Relaxed surfaces of Se7InBi4 (P3m1)

Miller indices refer to the conventional cell with roughly a = 4.1 Å, c = 47.3 Å. A slab's termination, or an adsorbate's site, needn't be the most stable one. Unless it was free, the lattice is the bulk crystal's, which may come from another functional.

A (0001) slab (8 Bi, 2 In and 14 Se atoms), relaxed in r2SCAN+rVV10 with the first 18 atoms held:
24
Lattice="4.1246 0 0 -2.0623 3.572 0 0 0 59.0615" pbc="T T F"
Se 0 0 12.437
Se 0 2.381 15.405
Bi 2.062 1.191 16.965
Se 0 0 18.907
Bi 0 2.381 20.848
Se 2.062 1.191 22.413
Se 0 0 25.209
Bi 0 2.381 26.773
Se 2.062 1.191 28.714
Bi 0 0 30.655
Se 0 2.381 32.219
Se 2.062 1.191 35.016
Bi 0 0 36.58
Se 0 2.381 38.521
Bi 2.062 1.191 40.463
Se 0 0 42.027
Se 0 2.381 44.824
Bi 2.062 1.191 46.388
Se 0 0 7.228
In 0 2.381 8.436
In 0 2.381 11.228
Se 0 0 48.325
Bi 0 2.381 50.27
Se 2.062 1.191 51.829

A (01-15) slab (32 Bi, 8 In and 56 Se atoms), relaxed in r2SCAN+rVV10 with the first 39 atoms held:
96
Lattice="4.1246 0 0 -2.0623 50.7417 0 0 0 28.6012" pbc="T T F"
Se 0 4.84 11.726
Se 2.062 8.037 11.795
Bi 0 24.407 12
Bi 2.062 41.228 12.035
Bi 0 9.916 12.361
Se 0 43.464 12.466
Se 2.062 26.29 12.564
Se 0 29.327 12.694
Se 2.062 12.153 12.792
Bi 2.062 45.7 12.897
Bi 0 14.39 13.223
In 2.062 4.129 13.265
Bi 2.062 31.21 13.258
Se 0 47.581 13.462
Se 2.062 50.708 13.558
Se 0 33.446 13.689
Se 2.062 16.273 13.787
Se 0 19.309 13.917
Bi 2.062 35.682 14.12
In 2.062 1.516 14.248
Bi 2.062 21.192 14.481
Se 0 37.565 14.684
Se 2.062 40.602 14.814
Se 0 23.428 14.912
Se 2.062 6.097 15.069
Se 0 9.294 15.139
Bi 2.062 25.664 15.343
Bi 0 42.485 15.378
Bi 2.062 11.174 15.704
Se 2.062 44.721 15.81
Se 0 27.547 15.907
Se 2.062 30.585 16.037
Se 0 13.411 16.135
Bi 0 46.958 16.241
In 0 5.386 16.609
Bi 2.062 15.647 16.566
Bi 0 32.467 16.601
Se 2.062 48.838 16.806
Se 2.062 1.224 16.902
Se 0 16.494 7.304
Bi 2.062 18.207 7.774
Se 0 20.763 8.228
Se 2.062 37.897 8.294
Se 2.062 3.229 8.453
Se 0 6.635 8.513
Bi 2.062 22.805 8.772
Bi 0 39.609 8.772
Bi 2.062 8.322 9.011
Se 2.062 42.149 9.198
Se 0 24.822 9.303
Se 2.062 27.957 9.427
Se 0 10.885 9.54
Bi 0 44.138 9.762
In 0 2.896 9.897
Bi 0 29.663 9.924
Bi 2.062 12.837 10.069
Se 0 49.532 10.145
Se 2.062 46.184 10.235
Se 2.062 32.175 10.424
Se 2.062 17.911 10.538
Se 0 14.888 10.584
In 0 0.105 10.871
Bi 0 19.808 10.994
Bi 0 34.139 10.978
Se 2.062 22.126 11.414
Se 2.062 36.184 11.488
Se 0 39.327 11.538
Se 0 17.551 17.057
Se 2.062 20.69 17.113
Se 2.062 34.748 17.187
In 0 2.74 17.534
Bi 0 22.737 17.623
Bi 0 37.069 17.604
Se 0 41.987 18.027
Se 0 7.561 18.136
Se 2.062 38.965 18.067
Se 2.062 24.697 18.181
Se 2.062 10.742 18.401
Bi 2.062 44.026 18.525
Bi 0 27.211 18.678
Bi 0 12.793 18.852
Se 0 45.985 19.091
Se 2.062 28.914 19.18
Se 0 32.05 19.297
Se 2.062 14.758 19.431
Bi 2.062 48.478 19.575
In 2.062 6.952 19.725
In 2.062 4.106 19.834
Bi 0 17.298 19.827
Bi 2.062 34.069 19.828
Se 0 50.163 20.131
Se 0 2.47 20.245
Se 2.062 19.007 20.31
Se 0 36.106 20.374
Bi 2.062 38.656 20.831
Se 0 40.366 21.313

A (0001) slab (8 Bi, 2 In and 14 Se atoms), relaxed in r2SCAN+rVV10 with the first 18 atoms held:
24
Lattice="4.1246 0 0 -2.0623 3.572 0 0 0 59.1583" pbc="T T F"
Bi 0 0 12.676
Se 0 2.381 14.24
Se 2.062 1.191 17.037
Bi 0 0 18.601
Se 0 2.381 20.542
Bi 2.062 1.191 22.484
Se 0 0 24.048
Se 0 2.381 26.845
Bi 2.062 1.191 28.409
Se 0 0 30.35
Bi 0 2.381 32.291
Se 2.062 1.191 33.853
Se 0 0 36.746
In 0 2.381 37.953
In 0 2.381 40.745
Se 0 0 41.952
Se 0 2.381 44.92
Bi 2.062 1.191 46.48
Se 0 0 7.235
Bi 0 2.381 8.794
Se 2.062 1.191 10.739
Se 0 0 48.42
Bi 0 2.381 50.363
Se 2.062 1.191 51.923

A (01-14) slab (32 Bi, 8 In and 56 Se atoms), relaxed in r2SCAN+rVV10 with the first 41 atoms held:
96
Lattice="4.1246 0 0 0 49.5972 0 0 0 28.8976" pbc="T T F"
Se 0 17.182 11.74
Bi 2.062 29.1 11.885
Se 0 41.38 11.921
Se 2.062 3.922 11.999
Se 0 7.108 12.285
Bi 2.062 19.023 12.43
Se 0 31.302 12.466
Bi 2.062 43.582 12.502
Bi 2.062 8.945 12.975
Se 0 21.225 13.011
Bi 2.062 33.504 13.047
Se 0 45.42 13.193
In 0 3.109 13.487
Se 2.062 48.534 13.499
Se 0 11.148 13.556
Bi 2.062 23.427 13.592
Se 0 35.345 13.737
Bi 2.062 13.35 14.137
Se 2.062 38.366 14.071
In 0 0.436 14.292
Se 0 25.267 14.282
Se 2.062 28.289 14.616
Se 0 15.191 14.826
Bi 0 40.207 14.761
Se 2.062 18.211 15.161
Bi 0 30.13 15.306
Se 2.062 42.409 15.342
Se 0 4.951 15.42
Se 2.062 8.137 15.705
Bi 0 20.052 15.851
Se 2.062 32.331 15.887
Bi 0 44.611 15.923
Bi 0 9.974 16.396
Se 2.062 22.254 16.432
Bi 0 34.533 16.468
Se 2.062 46.449 16.613
In 2.062 4.138 16.908
Se 0 49.563 16.92
Se 2.062 12.177 16.977
Bi 0 24.456 17.013
Se 2.062 36.374 17.157
Se 2.062 36.073 7.294
Se 2.062 26.03 7.922
Bi 0 37.747 7.885
Se 2.062 15.986 8.438
Bi 0 27.703 8.516
Se 2.062 40.252 8.544
Se 0 2.531 8.627
Se 2.062 5.933 8.916
Bi 0 17.666 9.009
Se 2.062 30.21 9.111
Bi 0 42.227 9.283
Bi 0 7.584 9.527
Se 2.062 20.159 9.665
Bi 0 32.146 9.801
Se 2.062 44.226 9.86
In 2.062 2.104 10.047
Se 0 47.59 10.011
Se 2.062 10.106 10.231
Bi 0 22.09 10.352
Se 2.062 34.154 10.427
Se 0 37.233 10.624
In 2.062 48.85 10.828
Bi 0 12.023 10.891
Se 2.062 24.099 10.985
Bi 2.062 39.083 11.227
Se 0 27.236 11.259
Se 2.062 14.035 11.54
Se 0 39.521 17.369
Bi 0 14.499 17.645
Se 2.062 26.319 17.64
In 2.062 1.435 17.653
Se 0 29.455 17.913
Bi 2.062 41.523 17.999
Se 2.062 16.348 18.25
Se 0 19.403 18.47
Bi 2.062 31.465 18.545
Se 2.062 6.21 18.578
Se 0 43.445 18.693
Se 0 9.387 19.076
Bi 2.062 21.413 19.097
Se 0 33.392 19.236
Bi 2.062 45.9 19.351
Bi 2.062 11.397 19.633
Se 0 23.343 19.792
Bi 2.062 35.882 19.888
In 0 2.643 20.039
Se 0 47.544 20.019
In 0 5.49 20.123
Se 2.062 0.983 20.338
Se 0 13.348 20.369
Bi 2.062 25.851 20.383
Se 0 37.558 20.472
Bi 2.062 15.846 20.995
Se 0 27.522 20.983
Se 0 17.514 21.599

A (01-15) slab (32 Bi, 8 In and 56 Se atoms), relaxed in r2SCAN+rVV10 with the first 35 atoms held:
96
Lattice="4.1246 0 0 -2.0623 50.7417 0 0 0 27.7038" pbc="T T F"
Se 0 40.949 11.569
Se 2.062 23.775 11.667
Se 0 26.813 11.796
Se 2.062 9.639 11.894
Bi 2.062 43.186 12
Bi 0 11.875 12.325
In 2.062 1.614 12.368
Bi 2.062 28.696 12.361
Se 0 45.066 12.565
Se 2.062 48.193 12.661
Se 0 30.932 12.792
Se 2.062 13.758 12.889
Se 0 16.795 13.02
Bi 2.062 33.168 13.223
In 0 49.743 13.35
Bi 2.062 18.678 13.584
Se 0 35.051 13.787
Se 2.062 38.088 13.917
Se 0 20.914 14.015
Se 2.062 3.582 14.172
Se 0 6.78 14.242
Bi 2.062 23.15 14.446
Bi 0 39.971 14.481
Bi 2.062 8.659 14.807
Se 2.062 42.207 14.912
Se 0 25.033 15.01
Se 2.062 28.07 15.14
Se 0 10.896 15.238
Bi 0 44.443 15.343
In 0 2.871 15.711
Bi 2.062 13.132 15.669
Bi 0 29.953 15.704
Se 2.062 46.324 15.908
Se 0 49.451 16.004
Se 2.062 32.189 16.135
Se 2.062 35.343 7.302
Se 0 18.249 7.352
Se 2.062 0.754 7.59
Se 0 4.021 7.569
Bi 0 37.051 7.781
Bi 2.062 20.132 7.872
Bi 2.062 5.713 8.048
Se 0 22.349 8.332
Se 2.062 39.599 8.276
Se 0 8.293 8.613
Se 2.062 25.337 8.642
Bi 0 41.617 8.88
In 0 0.346 9.016
Bi 0 27.073 9.038
Bi 2.062 10.307 9.198
Se 0 47.001 9.244
Se 2.062 43.653 9.323
Se 2.062 29.639 9.534
Se 2.062 15.31 9.594
Se 0 12.328 9.654
Bi 0 17.061 9.96
In 2.062 48.312 9.978
Bi 0 31.6 10.072
Se 0 36.72 10.549
Se 2.062 19.636 10.587
Se 2.062 33.65 10.574
Se 2.062 5.408 10.837
Se 0 2.276 10.881
Bi 0 21.85 10.913
Bi 2.062 38.605 11.025
Bi 0 7.289 11.314
Se 0 15.042 16.219
Se 2.062 18.087 16.343
In 0 0.224 16.635
Bi 0 19.984 16.701
Bi 0 34.55 16.655
Se 2.062 36.434 17.134
Se 0 39.476 17.135
Se 0 5.047 17.248
Se 2.062 8.215 17.514
Se 2.062 22.087 17.646
Bi 2.062 41.513 17.625
Bi 0 24.802 17.786
Bi 0 10.248 17.955
Se 0 43.474 18.193
Se 2.062 26.482 18.335
Se 0 29.54 18.406
Se 2.062 12.213 18.557
Bi 2.062 45.963 18.676
In 2.062 4.412 18.817
Bi 2.062 31.575 18.832
In 2.062 1.573 18.942
Bi 0 14.673 18.971
Se 0 47.648 19.237
Se 2.062 50.684 19.348
Se 0 33.578 19.438
Se 2.062 16.366 19.586
Se 0 19.185 19.71
Bi 2.062 36.11 19.905
Bi 2.062 20.958 20.065
Se 0 37.815 20.4

A (11-20) slab (48 Bi, 12 In and 84 Se atoms), relaxed in r2SCAN+rVV10:
144
Lattice="7.1441 0 0 0 47.4946 0 0 0 24.7716" pbc="T T F"
Se 4.826 15.053 7.126
Se 7.019 18.078 7.128
Se 2.484 24.834 7.138
Se 4.687 27.856 7.136
Se 0.154 34.614 7.136
Se 2.347 37.641 7.134
Se 2.219 8.272 7.156
Bi 4.462 9.727 7.238
Se 7.096 11.666 7.188
Bi 2.553 13.647 7.247
Se 4.753 21.453 7.184
Se 2.421 31.235 7.185
Bi 4.616 39.052 7.249
Se 0.08 41.029 7.188
Bi 2.709 42.97 7.249
Se 4.956 44.422 7.165
Se 7.02 5.233 7.272
Bi 2.139 19.498 7.254
Bi 0.221 23.412 7.255
Bi 6.95 29.278 7.254
Bi 5.035 33.193 7.254
Se 7.077 47.459 7.253
In 2.01 1.223 7.861
In 1.988 4.032 7.858
Bi 0.949 9.802 9.008
Se 3.509 11.686 8.979
Bi 6.082 13.544 9.008
Bi 5.759 19.586 9.008
Se 1.178 21.453 8.995
Bi 3.744 23.319 9.009
Bi 3.427 29.369 9.01
Se 5.993 31.236 8.995
Bi 1.414 33.102 9.01
Bi 1.09 39.154 9.011
Se 3.664 41.011 8.988
Bi 6.225 42.89 9.014
Se 5.718 8.267 9.129
Se 1.299 15.111 9.147
Se 3.394 18.024 9.145
Se 6.108 24.881 9.147
Se 1.062 27.808 9.146
Se 3.778 34.664 9.146
Se 5.874 37.588 9.145
Se 1.451 44.436 9.134
In 5.936 1.175 9.267
In 5.905 3.973 9.269
Se 3.603 5.318 9.438
Se 3.619 47.357 9.4
Se 0.01 5.181 11.334
Se 0.034 47.461 11.334
In 2.414 1.169 11.428
In 2.389 3.976 11.435
Se 2.275 8.204 11.43
Se 7.091 11.686 11.378
Se 4.762 15.157 11.38
Se 7.089 17.974 11.386
Se 4.757 21.452 11.381
Se 2.422 24.93 11.386
Se 4.753 27.756 11.387
Se 2.42 31.235 11.382
Se 0.086 34.715 11.386
Se 2.412 37.539 11.381
Se 0.085 41.014 11.384
Se 4.897 44.498 11.421
Bi 4.626 9.732 11.484
Bi 2.397 13.647 11.493
Bi 2.306 19.486 11.494
Bi 0.061 23.416 11.494
Bi 7.114 29.271 11.494
Bi 4.87 33.201 11.494
Bi 4.776 39.051 11.493
Bi 2.541 42.973 11.484
In 5.986 1.169 13.344
In 5.961 3.976 13.337
Se 5.847 8.204 13.341
Bi 1.054 9.732 13.287
Bi 5.969 13.647 13.278
Bi 5.878 19.486 13.278
Bi 3.633 23.416 13.277
Bi 3.542 29.271 13.278
Bi 1.297 33.201 13.278
Bi 1.204 39.051 13.278
Bi 6.114 42.973 13.288
Se 3.582 5.181 13.438
Se 3.519 11.686 13.393
Se 1.19 15.157 13.392
Se 3.517 17.974 13.386
Se 1.185 21.452 13.391
Se 5.994 24.93 13.386
Se 1.181 27.756 13.385
Se 5.992 31.235 13.39
Se 3.658 34.715 13.385
Se 5.984 37.539 13.39
Se 3.657 41.014 13.388
Se 1.325 44.498 13.35
Se 3.606 47.461 13.437
Se 0.031 5.318 15.333
Se 0.047 47.357 15.372
In 2.364 1.175 15.505
In 2.333 3.973 15.503
Se 2.146 8.267 15.642
Se 4.871 15.111 15.625
Se 6.966 18.024 15.627
Se 2.536 24.881 15.624
Se 4.634 27.808 15.626
Se 0.206 34.664 15.625
Se 2.302 37.588 15.626
Se 5.023 44.436 15.638
Bi 4.521 9.802 15.763
Se 7.081 11.686 15.792
Bi 2.51 13.544 15.763
Bi 2.187 19.586 15.763
Se 4.75 21.453 15.777
Bi 0.172 23.319 15.762
Bi 6.999 29.369 15.761
Se 2.421 31.236 15.777
Bi 4.986 33.102 15.762
Bi 4.662 39.154 15.761
Se 0.092 41.011 15.784
Bi 2.653 42.89 15.758
In 5.582 1.223 16.91
In 5.56 4.032 16.913
Se 3.448 5.233 17.5
Bi 0.89 9.727 17.534
Bi 6.125 13.647 17.525
Bi 5.711 19.498 17.518
Bi 3.793 23.412 17.517
Bi 3.378 29.278 17.518
Bi 1.463 33.193 17.517
Bi 1.044 39.052 17.523
Bi 6.281 42.97 17.523
Se 3.505 47.459 17.519
Se 5.791 8.272 17.616
Se 3.524 11.666 17.584
Se 1.254 15.053 17.646
Se 3.447 18.078 17.643
Se 1.181 21.453 17.587
Se 6.057 24.834 17.633
Se 1.115 27.856 17.635
Se 5.993 31.235 17.587
Se 3.726 34.614 17.636
Se 5.919 37.641 17.637
Se 3.652 41.029 17.584
Se 1.384 44.422 17.607

A (11-23) slab (48 Bi, 12 In and 84 Se atoms), relaxed in r2SCAN+rVV10 with the first 53 atoms held:
144
Lattice="7.1441 0 0 3.572 47.8959 0 0 0 26.7174" pbc="T T F"
Se 8.335 27.251 11.105
Se 4.763 44.192 11.232
Bi 2.381 12.936 11.32
Bi 3.572 28.802 11.307
Se 4.763 14.487 11.522
Se 5.953 30.727 11.558
Se 7.144 47.061 11.606
In 5.953 0.363 11.762
Bi 8.335 32.652 11.809
Se 7.144 17.26 11.883
Se 3.572 34.203 12.011
In 5.953 3.131 12.123
Bi 2.381 18.811 12.085
Se 3.572 4.328 12.279
Se 4.763 20.735 12.336
Se 5.953 36.977 12.372
Bi 7.144 22.661 12.587
Bi 8.335 38.527 12.574
Se 5.953 7.271 12.662
Se 2.381 24.211 12.789
Se 3.572 40.452 12.825
Bi 1.191 8.818 12.863
Se 3.572 10.744 13.114
Bi 5.953 42.377 13.076
Se 4.763 26.985 13.15
Se 8.335 43.926 13.277
Bi 5.953 12.669 13.365
Bi 7.144 28.536 13.352
Se 1.191 14.221 13.567
Se 2.381 30.461 13.603
Se 3.572 46.795 13.651
In 2.381 0.096 13.807
Se 3.572 16.993 13.928
Bi 4.763 32.386 13.854
Bi 5.953 18.544 14.13
Se 7.144 33.937 14.056
In 2.381 2.864 14.168
Se 7.144 4.062 14.324
Se 8.335 20.469 14.381
Se 9.525 36.71 14.417
Bi 3.572 22.394 14.632
Bi 4.763 38.261 14.619
Se 2.381 7.005 14.707
Se 5.953 23.945 14.834
Bi 4.763 8.552 14.908
Se 7.144 40.186 14.87
Bi 9.525 42.111 15.121
Se 7.144 10.478 15.159
Se 8.335 26.719 15.195
Se 4.763 43.659 15.322
Bi 2.381 12.403 15.41
Bi 3.572 28.269 15.397
Se 4.763 13.954 15.612
Se 4.7 15.086 7.422
Bi 2.476 13.659 7.455
Se 5.911 31.349 7.504
Se 6.98 47.587 7.524
Se 7.074 17.984 7.689
Bi 8.399 33.232 7.915
Se 3.569 34.736 7.885
Bi 2.189 19.391 7.982
In 5.52 0.82 8.247
Se 3.44 4.898 8.227
Se 4.773 21.309 8.236
Se 5.867 37.649 8.198
Bi 7.373 23.292 8.515
Bi 8.093 39.079 8.463
In 5.544 3.601 8.612
Se 5.902 7.86 8.575
Se 2.481 24.703 8.641
Se 3.572 41.013 8.734
Se 3.513 11.558 8.792
Bi 0.985 9.247 8.856
Se 4.62 27.727 9.083
Bi 6.062 43.052 9.083
Bi 5.841 13.387 9.248
Bi 6.745 29.413 9.17
Se 8.374 44.375 9.174
Se 9.447 31.217 9.406
Bi 4.722 32.977 9.519
Se 1.206 14.87 9.554
Se 3.584 47.197 9.589
In 2.331 0.624 9.714
Se 3.438 17.659 9.667
Bi 5.819 19.217 9.795
Se 8.335 21.088 9.968
Se 7.191 34.507 10.028
In 2.342 3.397 10.073
Se 9.359 37.35 10.146
Se 7.169 4.702 10.317
Bi 3.739 22.936 10.302
Bi 4.591 38.894 10.27
Se 7.083 40.801 10.446
Se 2.304 7.541 10.563
Se 6.098 24.488 10.603
Bi 4.765 8.983 10.826
Se 7.168 10.93 10.811
Bi 9.6 42.579 10.811
Se 7.151 46.446 15.657
Se 5.921 30.275 15.901
Bi 8.335 32.221 15.887
In 9.484 47.727 15.873
Se 6.999 16.718 16.115
Se 3.642 33.682 16.148
In 5.88 2.608 16.223
Se 3.581 3.971 16.278
Bi 2.214 18.269 16.417
Se 5.91 6.705 16.685
Se 4.761 20.116 16.749
Se 5.82 36.499 16.654
Bi 7.277 21.989 16.921
Bi 8.201 38.036 16.915
Se 2.514 23.546 17.049
Bi 1.234 8.227 17.217
Se 4.746 26.336 17.162
Se 3.575 39.894 17.237
Se 3.654 9.983 17.321
Bi 6.11 41.756 17.395
In 5.554 47.63 17.356
Bi 6.353 11.79 17.545
Bi 7.256 27.822 17.467
Se 8.474 43.334 17.541
Se 1.332 13.479 17.633
In 1.956 2.527 17.713
Se 3.477 46.273 17.71
Se 2.438 29.648 17.926
Bi 4.959 31.967 17.851
Se 3.473 16.501 18.075
Se 7.192 33.342 18.139
Bi 5.724 17.914 18.202
Se 6.947 3.603 18.386
Se 8.323 19.895 18.481
Se 9.462 36.304 18.631
Bi 3.763 21.815 18.734
Bi 4.57 37.738 18.725
Bi 4.702 7.966 18.809
Se 2.385 6.478 18.865
Se 6.022 23.22 19.028
Se 7.162 39.66 18.971
Se 7.194 9.857 19.217
Bi 9.746 41.614 19.226
Se 8.392 26.121 19.292
Bi 3.474 27.546 19.262
Se 4.871 42.979 19.499

A (11-23) slab (48 Bi, 12 In and 84 Se atoms), relaxed in r2SCAN+rVV10 with the first 54 atoms held:
144
Lattice="7.1441 0 0 3.572 47.8959 0 0 0 26.5181" pbc="T T F"
Se 5.953 23.945 11.033
Bi 4.763 8.552 11.108
Se 7.144 40.186 11.069
Bi 9.525 42.111 11.32
Se 7.144 10.478 11.359
Se 8.335 26.719 11.395
Se 4.763 43.659 11.522
Bi 2.381 12.403 11.61
Bi 3.572 28.269 11.597
Se 4.763 13.954 11.812
Se 5.953 30.194 11.847
Se 7.144 46.528 11.896
Bi 8.335 32.119 12.098
In 9.525 47.726 12.052
Se 7.144 16.727 12.173
Se 3.572 33.67 12.3
In 5.953 2.598 12.412
Bi 2.381 18.278 12.375
Se 3.572 3.795 12.568
Se 4.763 20.203 12.626
Se 5.953 36.444 12.662
Bi 7.144 22.128 12.876
Bi 8.335 37.995 12.864
Se 5.953 6.738 12.951
Se 2.381 23.679 13.078
Se 3.572 39.919 13.114
Bi 1.191 8.286 13.153
Se 3.572 10.212 13.404
Se 4.763 26.452 13.44
Bi 5.953 41.845 13.365
Bi 7.144 28.003 13.642
Se 8.335 43.393 13.567
Bi 5.953 12.137 13.655
Se 1.191 13.688 13.857
Se 2.381 29.928 13.893
Se 3.572 46.262 13.941
Bi 4.763 31.853 14.143
In 5.953 47.459 14.097
Se 3.572 16.461 14.218
Se 7.144 33.404 14.345
Bi 5.953 18.011 14.42
In 2.381 2.332 14.457
Se 7.144 3.529 14.613
Se 8.335 19.936 14.671
Se 9.525 36.177 14.707
Bi 3.572 21.861 14.921
Bi 4.763 37.728 14.909
Se 2.381 6.472 14.997
Se 5.953 23.412 15.123
Bi 4.763 8.019 15.198
Se 7.144 39.653 15.159
Se 7.144 9.945 15.449
Bi 9.525 41.578 15.41
Se 8.335 26.186 15.485
Se 8.226 27.395 7.223
Se 7.089 11.074 7.314
Se 4.748 44.257 7.445
Bi 3.354 28.772 7.492
Bi 9.651 42.854 7.456
Bi 2.443 12.97 7.715
Se 4.753 14.468 7.682
Se 5.933 30.719 7.745
Se 7.067 47.127 7.81
Se 7.048 17.402 7.996
Bi 8.534 32.655 7.994
Se 3.64 34.087 8.102
Bi 2.134 18.829 8.268
In 5.559 0.457 8.55
Se 4.752 20.762 8.536
Se 3.41 4.48 8.563
Se 5.92 37.14 8.584
Se 3.526 40.742 8.785
In 5.544 3.242 8.921
Se 5.795 7.46 8.885
Bi 7.245 22.794 8.889
Bi 0.779 9.148 8.967
Se 2.407 24.134 8.976
Bi 8.09 38.586 8.963
Se 3.486 10.958 9.214
Se 4.62 27.044 9.168
Bi 5.908 12.719 9.331
Bi 6.988 28.623 9.322
Bi 5.863 42.556 9.274
Se 2.374 30.488 9.479
Se 8.363 44.042 9.559
Se 1.231 14.252 9.821
Bi 4.899 32.344 9.805
Se 3.399 17.097 9.947
Se 3.591 46.759 9.869
In 2.364 0.132 9.997
Bi 5.776 18.644 10.068
Se 7.275 33.888 10.064
Se 8.269 20.544 10.255
In 2.334 2.913 10.35
Se 9.44 36.763 10.521
Bi 3.642 22.34 10.611
Se 7.183 4.235 10.671
Bi 4.747 38.181 10.856
Se 2.382 7.07 11.062
Se 4.764 43.059 15.46
Bi 2.398 11.949 15.663
Bi 3.503 27.79 15.907
Se 7.168 45.858 15.883
Se 4.848 13.369 15.997
In 9.489 47.141 16.169
Se 6.02 29.586 16.263
Bi 8.513 31.486 16.449
In 5.939 2.029 16.508
Se 7.013 16.243 16.455
Se 3.615 3.343 16.605
Se 3.745 33.034 16.571
Bi 2.245 17.787 16.713
Se 5.913 35.88 16.698
Se 5.929 6.099 16.967
Se 4.77 19.643 17.039
Bi 1.29 7.573 17.247
Bi 7.301 21.507 17.196
Bi 8.38 37.412 17.189
Se 2.523 23.088 17.349
Se 3.657 39.173 17.305
Se 4.738 25.997 17.542
Bi 6.363 40.979 17.55
Bi 6.198 11.545 17.554
Bi 7.044 27.337 17.629
Se 8.493 42.666 17.633
In 5.551 46.944 17.607
Se 3.615 9.399 17.732
Se 1.225 12.991 17.935
In 2 1.828 17.981
Se 2.392 29.369 17.982
Se 3.461 45.627 17.979
Bi 5.011 31.302 18.25
Se 3.505 16.044 18.416
Bi 5.755 17.477 18.524
Se 7.241 32.729 18.523
Se 7.049 3.016 18.67
Se 8.355 19.411 18.773
Se 9.534 35.663 18.837
Bi 4.701 37.162 18.803
Bi 3.791 21.36 19.027
Se 2.414 5.875 19.074
Bi 4.642 7.294 19.069
Se 7.198 39.055 19.207
Se 6.063 22.736 19.296

A (11-22) slab (48 Bi, 12 In and 84 Se atoms), relaxed in r2SCAN+rVV10 with the first 52 atoms held:
144
Lattice="7.1441 0 0 0 47.6733 0 0 0 26.9031" pbc="T T F"
Bi 5.953 12.996 11.319
Se 2.381 37.06 11.339
Se 1.191 14.555 11.455
Bi 4.763 38.618 11.474
Se 0 40.552 11.642
Se 3.572 17.34 11.697
Bi 5.953 18.898 11.832
Bi 2.381 42.486 11.81
Se 4.763 44.042 11.945
Se 1.191 20.832 12
Bi 3.572 22.766 12.168
Se 0 46.924 12.196
In 2.381 0.454 12.3
Se 5.953 24.324 12.303
In 2.381 3.235 12.542
Se 1.191 27.111 12.545
Se 0 4.438 12.646
Bi 3.572 28.669 12.681
Se 5.953 30.603 12.848
Se 2.381 7.394 12.903
Bi 4.763 8.949 13.038
Bi 1.191 32.537 13.016
Se 0 10.884 13.206
Se 3.572 34.095 13.152
Bi 2.381 12.818 13.374
Se 5.953 36.882 13.394
Se 4.763 14.376 13.509
Bi 1.191 38.44 13.529
Se 3.572 40.373 13.697
Se 0 17.162 13.751
Bi 2.381 18.72 13.887
Bi 5.953 42.307 13.865
Se 1.191 43.863 14
Se 4.763 20.654 14.055
Bi 0 22.588 14.223
Se 3.572 46.745 14.25
In 5.953 0.275 14.355
Se 2.381 24.146 14.358
In 5.953 3.056 14.596
Se 4.763 26.933 14.6
Se 3.572 4.259 14.701
Bi 0 28.491 14.735
Se 2.381 30.424 14.903
Se 5.953 7.216 14.958
Bi 1.191 8.77 15.093
Bi 4.763 32.359 15.071
Se 0 33.917 15.206
Se 3.572 10.705 15.261
Bi 5.953 12.639 15.429
Se 2.381 36.703 15.448
Se 1.191 14.198 15.564
Bi 4.763 38.261 15.584
Se 2.263 37.55 7.141
Bi 4.535 38.937 7.354
Se 3.454 17.844 7.493
Se 7.114 40.894 7.52
Bi 5.723 19.233 7.71
Bi 2.577 42.841 7.694
Se 4.826 44.266 7.725
Se 1.16 21.182 7.884
Bi 3.754 23.14 8.057
Se 6.01 24.56 8.092
Se 7.043 47.287 8.102
Se 1.121 27.606 8.35
Se 7.01 4.853 8.586
Bi 3.381 29.012 8.564
Se 2.284 7.948 8.65
Se 5.966 30.965 8.727
In 1.992 0.814 8.775
Bi 4.53 9.373 8.916
Bi 1.414 32.941 8.892
In 1.991 3.611 9.009
Se 3.672 34.351 8.954
Se 5.806 37.285 9.104
Se 7.079 11.304 9.182
Bi 1.026 38.878 9.179
Se 3.559 40.73 9.272
Bi 2.442 13.281 9.375
Se 4.74 14.649 9.508
Se 6.989 17.572 9.455
Bi 2.214 19.157 9.534
Bi 6.087 42.615 9.507
Se 4.74 21.032 9.625
Se 1.319 44.16 9.709
Bi 0.126 22.904 9.871
Se 2.498 24.459 10.081
In 5.918 0.631 10.235
Se 3.593 46.989 10.191
Se 4.636 27.363 10.333
Bi 7.011 28.933 10.386
In 5.909 3.42 10.477
Se 2.388 30.818 10.46
Se 3.6 4.756 10.7
Se 5.76 7.68 10.65
Bi 1.006 9.238 10.688
Bi 4.921 32.676 10.699
Se 3.482 11.119 10.855
Se 0.146 34.25 10.912
Se 3.427 17.008 15.993
Se 0.089 40.136 16.044
Bi 5.796 18.582 16.204
Bi 2.567 42.016 16.213
Se 0.029 46.459 16.231
Se 4.954 43.579 16.25
In 2.352 0.088 16.424
Se 1.185 20.44 16.443
Bi 3.706 22.325 16.517
Se 6.082 23.895 16.57
In 2.347 2.877 16.662
Se 0.036 4.227 16.675
Se 1.075 26.799 16.824
Bi 3.447 28.355 17.032
Se 2.251 7.097 17.197
Se 5.977 30.226 17.279
Bi 4.629 8.638 17.397
Bi 1.359 32.101 17.368
Se 3.728 33.685 17.447
Se 5.976 36.607 17.394
Bi 1.129 37.975 17.528
Se 0.01 10.523 17.635
Bi 2.544 12.376 17.724
Se 3.638 39.951 17.722
Se 4.908 13.971 17.799
In 5.57 0.004 17.89
Se 7.045 16.907 17.95
Bi 2.159 18.318 18.012
Bi 6.184 41.883 17.981
In 5.573 2.799 18.14
Se 4.752 20.293 18.176
Se 1.29 43.305 18.248
Bi 0.192 22.246 18.339
Se 3.477 46.379 18.339
Se 2.453 23.651 18.554
Se 3.451 3.957 18.774
Se 4.706 26.698 18.812
Bi 6.962 28.118 18.846
Se 2.413 30.076 19.019
Se 5.891 6.984 19.18
Bi 0.991 8.411 19.215
Bi 4.993 32.025 19.192
Se 3.602 10.359 19.381
Se 0.119 33.414 19.41
Bi 6.178 12.318 19.549
Se 1.307 13.702 19.763
